Relaxed structures from a DFT study of Cr on Ir's site at the 1/2⟨110⟩ edge dislocation in Ir (Fm-3m)

They can include metastable forms and reference structures, such as a clean host or a free molecule. Learned potentials proposed many of the starting structures, and made any amorphous part.

The defect in the dipole's cell (CrIr743), relaxed in PBEsol with the first 506 atoms held:
744
Lattice="42.242 0 0 0.0701 26.5451 2.3458 0 0 9.383" pbc="T T T"
Ir 19.674 1.133 0.743
Ir 2.668 1.22 0.73
Ir 16.853 1.278 0.72
Ir 5.489 1.352 0.706
Ir 8.315 1.439 0.677
Ir 11.181 1.449 0.669
Ir 14.026 1.4 0.69
Ir 28.224 7.383 0.734
Ir 30.926 7.353 0.733
Ir 33.63 7.372 0.733
Ir 36.332 7.435 0.734
Ir 25.526 7.457 0.736
Ir 39.026 7.532 0.736
Ir 22.84 7.565 0.741
Ir 41.702 7.654 0.747
Ir 22.484 0.992 0.763
Ir 39.303 0.955 0.769
Ir 42.103 1.085 0.75
Ir 20.177 7.7 0.76
Ir 2.107 7.796 0.775
Ir 17.555 7.863 0.803
Ir 4.707 7.96 0.83
Ir 7.276 8.044 0.896
Ir 9.841 8.022 0.949
Ir 12.414 8.031 0.931
Ir 14.977 8.009 0.867
Ir 6.8 3.602 1.431
Ir 9.733 3.622 1.377
Ir 12.665 3.618 1.392
Ir 26.747 3.003 1.547
Ir 23.969 3.109 1.533
Ir 37.836 3.08 1.538
Ir 21.181 3.238 1.515
Ir 40.616 3.198 1.523
Ir 1.162 3.329 1.503
Ir 18.383 3.382 1.49
Ir 3.962 3.468 1.474
Ir 15.565 3.534 1.456
Ir 24.257 9.728 1.515
Ir 37.622 9.698 1.511
Ir 40.283 9.813 1.522
Ir 0.686 9.95 1.541
Ir 21.604 9.854 1.529
Ir 29.52 2.937 1.554
Ir 32.292 2.931 1.555
Ir 35.063 2.984 1.55
Ir 18.97 10.005 1.554
Ir 3.313 10.1 1.57
Ir 5.931 10.223 1.606
Ir 13.737 10.248 1.623
Ir 16.351 10.158 1.589
Ir 8.541 10.271 1.633
Ir 11.137 10.272 1.638
Ir 0.492 16.664 1.564
Ir 19.172 16.71 1.567
Ir 3.149 16.787 1.577
Ir 16.514 16.827 1.579
Ir 5.818 16.881 1.584
Ir 8.494 16.936 1.588
Ir 11.169 16.945 1.59
Ir 13.844 16.908 1.586
Ir 8.284 5.759 2.011
Ir 11.192 5.761 1.983
Ir 14.15 5.728 2.069
Ir 17.116 5.632 2.23
Ir 5.264 5.703 2.182
Ir 30.916 5.138 2.314
Ir 25.435 5.249 2.306
Ir 28.178 5.171 2.312
Ir 33.652 5.159 2.313
Ir 36.393 5.227 2.308
Ir 39.138 5.327 2.3
Ir 22.684 5.359 2.296
Ir 41.892 5.447 2.288
Ir 19.923 5.49 2.277
Ir 2.424 5.579 2.26
Ir 41.544 12.115 2.315
Ir 20.355 12.164 2.323
Ir 1.937 12.261 2.339
Ir 21.048 25.434 2.341
Ir 40.864 25.39 2.347
Ir 1.424 25.523 2.329
Ir 4.221 25.648 2.309
Ir 18.241 25.573 2.321
Ir 7.017 25.749 2.291
Ir 15.44 25.696 2.301
Ir 9.823 25.798 2.282
Ir 12.638 25.779 2.285
Ir 17.726 12.317 2.352
Ir 4.569 12.395 2.368
Ir 15.094 12.433 2.383
Ir 7.204 12.476 2.398
Ir 9.835 12.503 2.415
Ir 12.462 12.49 2.409
Ir 1.739 18.95 2.353
Ir 17.926 18.993 2.353
Ir 4.428 19.056 2.357
Ir 7.128 19.131 2.358
Ir 15.235 19.091 2.356
Ir 9.832 19.166 2.358
Ir 12.534 19.152 2.358
Ir 6.901 1.404 3.036
Ir 12.611 1.437 3.022
Ir 9.741 1.451 3.015
Ir 23.885 0.924 3.119
Ir 37.904 0.892 3.124
Ir 40.702 1.019 3.105
Ir 21.08 1.062 3.099
Ir 1.263 1.153 3.086
Ir 18.266 1.205 3.077
Ir 4.078 1.289 3.065
Ir 15.44 1.345 3.052
Ir 26.874 7.415 3.08
Ir 29.575 7.362 3.079
Ir 32.278 7.357 3.079
Ir 34.981 7.399 3.079
Ir 24.181 7.507 3.083
Ir 37.68 7.48 3.08
Ir 21.505 7.63 3.094
Ir 40.367 7.59 3.086
Ir 0.788 7.722 3.104
Ir 18.86 7.777 3.123
Ir 3.413 7.877 3.145
Ir 0.554 14.429 3.126
Ir 19.109 14.479 3.132
Ir 3.196 14.561 3.144
Ir 16.465 14.604 3.149
Ir 0.226 21.094 3.146
Ir 19.435 21.139 3.143
Ir 2.979 21.211 3.135
Ir 5.723 21.307 3.128
Ir 13.938 21.339 3.125
Ir 16.682 21.254 3.132
Ir 8.463 21.368 3.123
Ir 11.2 21.38 3.123
Ir 16.264 7.949 3.179
Ir 5.994 8.019 3.209
Ir 13.695 8.034 3.247
Ir 5.849 14.661 3.157
Ir 8.505 14.715 3.168
Ir 11.159 14.723 3.171
Ir 13.813 14.687 3.163
Ir 8.557 8.041 3.273
Ir 11.129 8.018 3.297
Ir 8.262 3.624 3.741
Ir 11.193 3.619 3.722
Ir 19.783 3.308 3.849
Ir 2.56 3.398 3.836
Ir 5.374 3.54 3.803
Ir 16.979 3.456 3.82
Ir 14.134 3.597 3.773
Ir 30.906 2.926 3.9
Ir 28.134 2.964 3.897
Ir 33.677 2.951 3.899
Ir 36.449 3.028 3.89
Ir 25.36 3.052 3.886
Ir 39.225 3.137 3.877
Ir 22.576 3.172 3.871
Ir 42.009 3.262 3.859
Ir 22.928 9.787 3.867
Ir 38.954 9.752 3.861
Ir 20.285 9.927 3.886
Ir 41.608 9.879 3.876
Ir 2.001 10.024 3.9
Ir 17.659 10.085 3.916
Ir 4.623 10.17 3.934
Ir 1.818 16.728 3.917
Ir 4.482 16.838 3.927
Ir 17.845 16.773 3.92
Ir 7.156 16.914 3.933
Ir 9.832 16.946 3.935
Ir 12.507 16.933 3.934
Ir 15.18 16.873 3.929
Ir 40.962 23.214 3.93
Ir 1.507 23.342 3.911
Ir 20.944 23.258 3.926
Ir 18.154 23.39 3.906
Ir 4.286 23.459 3.897
Ir 7.058 23.548 3.886
Ir 15.374 23.501 3.892
Ir 9.83 23.593 3.882
Ir 12.601 23.575 3.884
Ir 15.043 10.213 3.953
Ir 7.238 10.257 3.968
Ir 9.84 10.274 3.984
Ir 12.435 10.265 3.979
Ir 9.744 5.763 4.33
Ir 6.777 5.737 4.43
Ir 12.648 5.752 4.35
Ir 15.676 5.691 4.517
Ir 24.061 5.301 4.647
Ir 37.765 5.274 4.65
Ir 21.305 5.423 4.634
Ir 40.514 5.385 4.641
Ir 1.031 5.513 4.623
Ir 3.833 5.646 4.58
Ir 18.526 5.561 4.604
Ir 5.619 25.703 4.646
Ir 14.04 25.745 4.637
Ir 8.418 25.781 4.63
Ir 11.232 25.798 4.628
Ir 29.547 5.148 4.66
Ir 32.284 5.142 4.66
Ir 26.807 5.205 4.655
Ir 35.022 5.188 4.657
Ir 40.225 12.045 4.651
Ir 21.671 12.089 4.657
Ir 0.62 12.187 4.672
Ir 19.04 12.241 4.683
Ir 3.253 12.332 4.699
Ir 5.886 12.443 4.729
Ir 16.41 12.382 4.713
Ir 13.778 12.468 4.744
Ir 0.401 18.888 4.692
Ir 19.265 18.933 4.693
Ir 3.081 19.006 4.701
Ir 16.582 19.046 4.701
Ir 5.777 19.098 4.703
Ir 13.885 19.127 4.703
Ir 8.48 19.154 4.704
Ir 11.183 19.165 4.704
Ir 39.46 25.323 4.703
Ir 22.454 25.363 4.698
Ir 19.644 25.504 4.677
Ir 42.266 25.457 4.684
Ir 2.823 25.587 4.665
Ir 16.84 25.638 4.656
Ir 8.52 12.495 4.755
Ir 11.148 12.501 4.761
Ir 19.675 1.132 5.434
Ir 42.103 1.085 5.442
Ir 2.668 1.22 5.422
Ir 16.853 1.279 5.411
Ir 5.489 1.353 5.398
Ir 8.315 1.439 5.369
Ir 11.181 1.449 5.36
Ir 14.027 1.4 5.381
Ir 28.224 7.383 5.425
Ir 30.926 7.353 5.424
Ir 33.63 7.372 5.425
Ir 36.332 7.435 5.425
Ir 25.526 7.457 5.427
Ir 39.026 7.532 5.428
Ir 22.84 7.565 5.433
Ir 41.702 7.653 5.439
Ir 22.484 0.992 5.455
Ir 39.303 0.955 5.46
Ir 20.177 7.7 5.451
Ir 2.107 7.796 5.467
Ir 17.555 7.863 5.494
Ir 4.706 7.96 5.521
Ir 20.427 14.406 5.467
Ir 41.478 14.357 5.46
Ir 1.874 14.498 5.481
Ir 17.789 14.546 5.487
Ir 4.521 14.617 5.497
Ir 7.177 14.694 5.509
Ir 9.832 14.725 5.517
Ir 12.485 14.711 5.514
Ir 15.139 14.652 5.502
Ir 1.604 21.155 5.486
Ir 18.057 21.2 5.483
Ir 4.352 21.263 5.477
Ir 7.094 21.343 5.471
Ir 15.309 21.3 5.474
Ir 9.832 21.38 5.468
Ir 12.568 21.366 5.469
Ir 7.276 8.044 5.588
Ir 9.841 8.022 5.641
Ir 12.414 8.031 5.622
Ir 14.977 8.009 5.559
Ir 15.564 3.534 6.148
Ir 6.8 3.602 6.122
Ir 9.733 3.622 6.068
Ir 12.665 3.618 6.084
Ir 29.52 2.937 6.245
Ir 32.292 2.931 6.246
Ir 26.747 3.003 6.238
Ir 35.063 2.984 6.241
Ir 23.969 3.109 6.225
Ir 37.836 3.08 6.229
Ir 21.181 3.238 6.207
Ir 40.616 3.198 6.214
Ir 1.162 3.329 6.194
Ir 18.384 3.381 6.181
Ir 3.962 3.468 6.166
Ir 24.257 9.728 6.206
Ir 37.622 9.698 6.203
Ir 40.283 9.813 6.213
Ir 0.686 9.95 6.232
Ir 21.604 9.854 6.221
Ir 18.97 10.005 6.245
Ir 2.897 23.403 6.249
Ir 16.763 23.449 6.244
Ir 5.673 23.508 6.236
Ir 13.988 23.544 6.232
Ir 8.444 23.577 6.229
Ir 11.215 23.592 6.228
Ir 3.313 10.1 6.262
Ir 5.931 10.223 6.298
Ir 13.737 10.248 6.314
Ir 16.351 10.158 6.28
Ir 8.541 10.271 6.324
Ir 11.137 10.272 6.33
Ir 0.492 16.664 6.256
Ir 19.172 16.71 6.259
Ir 3.149 16.787 6.269
Ir 16.514 16.827 6.271
Ir 5.818 16.881 6.276
Ir 8.494 16.936 6.28
Ir 11.169 16.945 6.281
Ir 13.844 16.908 6.277
Ir 0.115 23.28 6.266
Ir 19.548 23.326 6.261
Ir 8.284 5.759 6.702
Ir 11.192 5.761 6.675
Ir 14.15 5.728 6.76
Ir 17.116 5.632 6.922
Ir 5.264 5.703 6.873
Ir 30.916 5.138 7.006
Ir 25.435 5.249 6.998
Ir 28.178 5.17 7.004
Ir 33.652 5.159 7.005
Ir 36.393 5.227 7
Ir 39.138 5.327 6.992
Ir 22.684 5.359 6.987
Ir 41.892 5.447 6.98
Ir 19.923 5.49 6.968
Ir 2.424 5.579 6.952
Ir 41.544 12.115 7.006
Ir 20.355 12.164 7.015
Ir 1.936 12.261 7.031
Ir 17.726 12.317 7.043
Ir 1.739 18.95 7.044
Ir 17.926 18.993 7.044
Ir 4.428 19.056 7.048
Ir 7.128 19.131 7.049
Ir 15.235 19.091 7.048
Ir 9.832 19.166 7.05
Ir 12.534 19.152 7.049
Ir 21.048 25.434 7.033
Ir 40.864 25.39 7.039
Ir 1.424 25.523 7.02
Ir 4.221 25.648 7.001
Ir 18.241 25.573 7.013
Ir 7.017 25.749 6.983
Ir 15.441 25.696 6.992
Ir 9.823 25.798 6.973
Ir 12.638 25.779 6.977
Ir 4.569 12.395 7.059
Ir 15.094 12.433 7.075
Ir 7.204 12.476 7.089
Ir 9.835 12.503 7.106
Ir 12.462 12.49 7.101
Ir 15.44 1.345 7.743
Ir 6.901 1.405 7.728
Ir 12.611 1.437 7.714
Ir 9.741 1.451 7.706
Ir 23.885 0.924 7.811
Ir 37.904 0.892 7.816
Ir 40.702 1.019 7.797
Ir 21.08 1.062 7.791
Ir 1.264 1.153 7.778
Ir 18.266 1.205 7.769
Ir 4.078 1.289 7.756
Ir 26.874 7.415 7.772
Ir 29.575 7.362 7.77
Ir 32.278 7.357 7.77
Ir 34.981 7.399 7.771
Ir 24.181 7.507 7.775
Ir 37.68 7.48 7.772
Ir 21.505 7.63 7.786
Ir 40.367 7.59 7.777
Ir 0.788 7.722 7.796
Ir 18.86 7.777 7.815
Ir 3.413 7.877 7.837
Ir 0.554 14.429 7.817
Ir 19.109 14.479 7.824
Ir 3.196 14.561 7.835
Ir 16.465 14.604 7.841
Ir 5.849 14.661 7.849
Ir 0.226 21.094 7.838
Ir 19.435 21.139 7.835
Ir 2.979 21.211 7.827
Ir 5.723 21.307 7.819
Ir 13.938 21.339 7.817
Ir 16.682 21.254 7.824
Ir 8.463 21.368 7.815
Ir 11.2 21.38 7.814
Ir 16.264 7.949 7.87
Ir 5.994 8.019 7.9
Ir 13.695 8.034 7.938
Ir 8.505 14.715 7.86
Ir 11.159 14.723 7.863
Ir 13.813 14.687 7.855
Ir 8.558 8.041 7.964
Ir 11.129 8.018 7.988
Ir 8.262 3.625 8.433
Ir 11.194 3.619 8.413
Ir 19.783 3.308 8.541
Ir 2.56 3.398 8.527
Ir 5.374 3.54 8.494
Ir 16.979 3.456 8.511
Ir 14.134 3.597 8.465
Ir 30.906 2.926 8.592
Ir 28.134 2.964 8.589
Ir 33.677 2.951 8.591
Ir 36.449 3.028 8.582
Ir 25.359 3.052 8.578
Ir 39.225 3.137 8.568
Ir 22.576 3.172 8.562
Ir 42.009 3.262 8.551
Ir 22.928 9.787 8.558
Ir 38.954 9.752 8.553
Ir 20.285 9.927 8.577
Ir 41.608 9.879 8.567
Ir 2.001 10.024 8.591
Ir 17.659 10.085 8.608
Ir 4.623 10.17 8.625
Ir 15.043 10.213 8.644
Ir 1.818 16.728 8.609
Ir 4.482 16.838 8.619
Ir 17.845 16.773 8.612
Ir 7.156 16.914 8.624
Ir 9.832 16.946 8.627
Ir 12.507 16.933 8.625
Ir 15.18 16.873 8.62
Ir 40.962 23.214 8.622
Ir 1.507 23.342 8.603
Ir 20.944 23.258 8.617
Ir 18.154 23.39 8.598
Ir 4.286 23.459 8.588
Ir 7.058 23.548 8.577
Ir 15.374 23.501 8.583
Ir 9.83 23.593 8.574
Ir 12.601 23.575 8.575
Ir 7.238 10.257 8.659
Ir 9.84 10.274 8.675
Ir 12.435 10.265 8.671
Ir 9.744 5.764 9.022
Ir 12.648 5.752 9.041
Ir 6.776 5.737 9.122
Ir 15.676 5.691 9.209
Ir 26.807 5.205 9.347
Ir 35.022 5.188 9.348
Ir 24.061 5.301 9.339
Ir 37.765 5.274 9.342
Ir 21.305 5.423 9.326
Ir 40.515 5.385 9.332
Ir 1.031 5.513 9.315
Ir 3.833 5.646 9.271
Ir 18.526 5.561 9.295
Ir 40.225 12.045 9.342
Ir 21.671 12.089 9.349
Ir 16.84 25.638 9.348
Ir 5.619 25.703 9.337
Ir 14.04 25.745 9.329
Ir 8.418 25.781 9.322
Ir 11.232 25.798 9.319
Ir 29.547 5.148 9.351
Ir 32.284 5.142 9.352
Ir 0.62 12.187 9.363
Ir 19.04 12.241 9.374
Ir 3.253 12.332 9.39
Ir 5.886 12.443 9.421
Ir 16.41 12.382 9.404
Ir 8.52 12.495 9.446
Ir 13.777 12.468 9.436
Ir 0.401 18.888 9.384
Ir 19.265 18.933 9.385
Ir 3.081 19.006 9.393
Ir 16.582 19.046 9.392
Ir 5.777 19.098 9.395
Ir 13.885 19.127 9.395
Ir 8.48 19.154 9.395
Ir 11.183 19.165 9.395
Ir 39.46 25.323 9.395
Ir 22.454 25.363 9.389
Ir 19.644 25.504 9.369
Ir 42.266 25.457 9.375
Ir 2.823 25.587 9.356
Ir 11.148 12.501 9.452
Ir 20.427 14.406 10.159
Ir 41.478 14.357 10.152
Ir 1.874 14.498 10.172
Ir 17.789 14.546 10.179
Ir 4.521 14.617 10.188
Ir 7.177 14.694 10.201
Ir 9.832 14.725 10.209
Ir 12.485 14.711 10.206
Ir 15.139 14.652 10.194
Ir 1.604 21.155 10.178
Ir 18.057 21.2 10.175
Ir 4.352 21.263 10.168
Ir 7.094 21.343 10.162
Ir 15.309 21.3 10.166
Ir 9.832 21.38 10.16
Ir 12.568 21.366 10.161
Ir 2.897 23.403 10.941
Ir 16.763 23.449 10.936
Ir 5.673 23.508 10.928
Ir 13.988 23.544 10.924
Ir 8.444 23.577 10.92
Ir 11.215 23.592 10.92
Ir 0.115 23.28 10.957
Ir 19.548 23.326 10.952
Ir 30.897 0.719 0.81
Ir 33.707 0.747 0.805
Ir 28.088 0.76 0.802
Ir 36.504 0.832 0.787
Ir 25.288 0.859 0.783
Ir 26.925 9.635 1.507
Ir 29.598 9.583 1.502
Ir 32.273 9.577 1.501
Ir 34.948 9.617 1.505
Ir 27.06 16.298 1.475
Ir 29.673 16.28 1.458
Ir 32.236 16.275 1.457
Ir 34.848 16.278 1.471
Ir 24.441 16.411 1.514
Ir 37.468 16.375 1.508
Ir 40.093 16.522 1.542
Ir 21.816 16.567 1.546
Cr 30.958 18.54 2.12
Ir 28.439 18.484 2.17
Ir 33.48 18.475 2.164
Ir 36.082 18.522 2.241
Ir 25.836 18.551 2.248
Ir 28.29 11.825 2.272
Ir 30.942 11.802 2.265
Ir 33.595 11.813 2.271
Ir 25.636 11.9 2.285
Ir 36.252 11.874 2.282
Ir 22.99 12.018 2.301
Ir 38.903 11.98 2.296
Ir 23.244 18.715 2.305
Ir 38.67 18.672 2.3
Ir 41.307 18.822 2.337
Ir 20.603 18.867 2.339
Ir 29.524 25.075 2.418
Ir 32.396 25.07 2.421
Ir 35.228 25.129 2.395
Ir 26.693 25.152 2.39
Ir 23.865 25.289 2.363
Ir 38.051 25.254 2.368
Ir 29.638 14.035 3.025
Ir 32.259 14.029 3.023
Ir 27.007 14.078 3.046
Ir 34.891 14.058 3.042
Ir 26.688 0.803 3.139
Ir 35.106 0.782 3.143
Ir 37.527 14.147 3.073
Ir 24.373 14.181 3.079
Ir 21.743 14.33 3.109
Ir 40.16 14.285 3.102
Ir 29.491 0.73 3.154
Ir 32.303 0.723 3.155
Ir 36.875 20.835 3.233
Ir 25.021 20.866 3.222
Ir 22.202 21.005 3.165
Ir 39.7 20.963 3.17
Ir 28.01 20.773 3.393
Ir 33.879 20.759 3.405
Ir 30.952 20.702 3.452
Ir 28.261 9.601 3.849
Ir 30.935 9.574 3.846
Ir 33.611 9.59 3.848
Ir 25.749 16.345 3.839
Ir 28.363 16.272 3.804
Ir 30.954 16.29 3.774
Ir 33.545 16.26 3.802
Ir 36.159 16.317 3.833
Ir 25.59 9.676 3.856
Ir 36.286 9.653 3.853
Ir 38.78 16.446 3.872
Ir 23.129 16.488 3.877
Ir 20.496 16.642 3.904
Ir 41.411 16.595 3.9
Ir 29.493 22.889 4.046
Ir 32.41 22.886 4.05
Ir 35.334 22.934 3.994
Ir 26.573 22.958 3.987
Ir 23.745 23.112 3.952
Ir 38.164 23.075 3.957
Ir 29.681 18.509 4.459
Ir 32.236 18.507 4.454
Ir 29.616 11.804 4.612
Ir 32.269 11.798 4.611
Ir 34.924 11.837 4.62
Ir 26.962 11.856 4.622
Ir 37.579 11.922 4.634
Ir 24.311 11.954 4.638
Ir 27.115 18.496 4.561
Ir 34.803 18.478 4.554
Ir 24.538 18.627 4.624
Ir 37.379 18.588 4.618
Ir 21.924 18.795 4.673
Ir 39.989 18.75 4.669
Ir 25.279 25.216 4.721
Ir 36.64 25.186 4.726
Ir 28.105 25.1 4.752
Ir 30.959 25.064 4.768
Ir 33.817 25.086 4.755
Ir 28.323 14.046 5.378
Ir 30.948 14.012 5.371
Ir 33.575 14.033 5.375
Ir 25.689 14.119 5.408
Ir 36.21 14.092 5.403
Ir 38.844 14.212 5.434
Ir 23.058 14.253 5.44
Ir 30.897 0.719 5.502
Ir 33.708 0.747 5.497
Ir 28.087 0.761 5.494
Ir 36.505 0.833 5.479
Ir 25.287 0.86 5.475
Ir 23.604 20.934 5.532
Ir 38.296 20.897 5.538
Ir 41.089 21.03 5.5
Ir 20.815 21.075 5.497
Ir 26.494 20.813 5.647
Ir 35.388 20.791 5.666
Ir 32.396 20.746 5.793
Ir 29.505 20.753 5.79
Ir 29.659 16.259 6.141
Ir 32.249 16.253 6.14
Ir 26.924 9.633 6.197
Ir 29.598 9.581 6.193
Ir 32.273 9.576 6.192
Ir 34.949 9.616 6.196
Ir 27.055 16.295 6.167
Ir 34.853 16.275 6.163
Ir 24.438 16.409 6.205
Ir 37.47 16.373 6.2
Ir 40.094 16.522 6.233
Ir 21.814 16.567 6.238
Ir 25.153 23.035 6.315
Ir 36.755 23.002 6.32
Ir 39.565 23.145 6.287
Ir 22.343 23.187 6.283
Ir 28.022 22.907 6.368
Ir 30.953 22.896 6.402
Ir 33.88 22.895 6.376
Ir 30.959 18.5 6.823
Ir 25.825 18.547 6.938
Ir 28.388 18.488 6.873
Ir 33.53 18.479 6.867
Ir 36.093 18.518 6.931
Ir 28.289 11.823 6.962
Ir 30.942 11.795 6.956
Ir 33.597 11.811 6.96
Ir 25.635 11.898 6.976
Ir 36.253 11.873 6.973
Ir 22.99 12.018 6.993
Ir 38.903 11.98 6.987
Ir 23.236 18.715 6.998
Ir 38.679 18.672 6.992
Ir 41.312 18.822 7.028
Ir 20.598 18.867 7.03
Ir 29.525 25.075 7.109
Ir 32.395 25.069 7.111
Ir 35.227 25.129 7.087
Ir 26.693 25.151 7.082
Ir 23.866 25.289 7.055
Ir 38.051 25.253 7.06
Ir 29.635 14.026 7.717
Ir 32.262 14.02 7.715
Ir 27.004 14.075 7.738
Ir 34.893 14.055 7.733
Ir 29.49 0.733 7.846
Ir 32.305 0.726 7.847
Ir 26.687 0.804 7.831
Ir 35.107 0.784 7.834
Ir 37.528 14.146 7.765
Ir 24.373 14.18 7.771
Ir 21.743 14.33 7.8
Ir 40.161 14.285 7.794
Ir 36.877 20.834 7.924
Ir 25.019 20.865 7.914
Ir 22.201 21.006 7.857
Ir 39.701 20.964 7.861
Ir 30.95 20.747 8.146
Ir 28.038 20.78 8.102
Ir 33.853 20.766 8.111
Ir 28.261 9.602 8.541
Ir 30.935 9.576 8.536
Ir 33.611 9.591 8.54
Ir 25.591 9.679 8.548
Ir 36.285 9.655 8.546
Ir 30.954 16.244 8.484
Ir 25.748 16.343 8.533
Ir 28.358 16.264 8.502
Ir 33.549 16.252 8.499
Ir 36.16 16.315 8.528
Ir 38.78 16.447 8.563
Ir 23.128 16.488 8.569
Ir 20.496 16.641 8.595
Ir 41.412 16.595 8.591
Ir 23.745 23.113 8.644
Ir 38.164 23.075 8.649
Ir 29.504 22.899 8.747
Ir 32.401 22.895 8.749
Ir 35.33 22.933 8.688
Ir 26.578 22.957 8.682
Ir 27.118 18.502 9.247
Ir 29.686 18.473 9.217
Ir 32.232 18.47 9.213
Ir 34.801 18.484 9.24
Ir 29.617 11.804 9.304
Ir 32.268 11.798 9.303
Ir 34.923 11.84 9.313
Ir 26.963 11.858 9.316
Ir 37.579 11.922 9.326
Ir 24.311 11.954 9.33
Ir 24.54 18.626 9.315
Ir 37.378 18.588 9.309
Ir 21.924 18.795 9.363
Ir 39.988 18.75 9.359
Ir 28.107 25.102 9.443
Ir 33.814 25.087 9.446
Ir 25.28 25.215 9.413
Ir 36.639 25.186 9.417
Ir 30.959 25.071 9.463
Ir 28.318 14.037 10.07
Ir 30.949 14.028 10.06
Ir 33.579 14.024 10.067
Ir 25.688 14.121 10.101
Ir 36.21 14.094 10.096
Ir 38.844 14.213 10.125
Ir 23.058 14.254 10.132
Ir 23.605 20.935 10.225
Ir 38.296 20.897 10.23
Ir 41.088 21.03 10.192
Ir 20.816 21.075 10.189
Ir 26.489 20.815 10.333
Ir 35.389 20.794 10.354
Ir 29.535 20.731 10.494
Ir 32.369 20.723 10.497
Ir 25.153 23.036 11.006
Ir 36.756 23.003 11.01
Ir 39.564 23.145 10.98
Ir 22.344 23.187 10.975
Ir 28.029 22.903 11.063
Ir 30.955 22.899 11.101
Ir 33.871 22.892 11.071
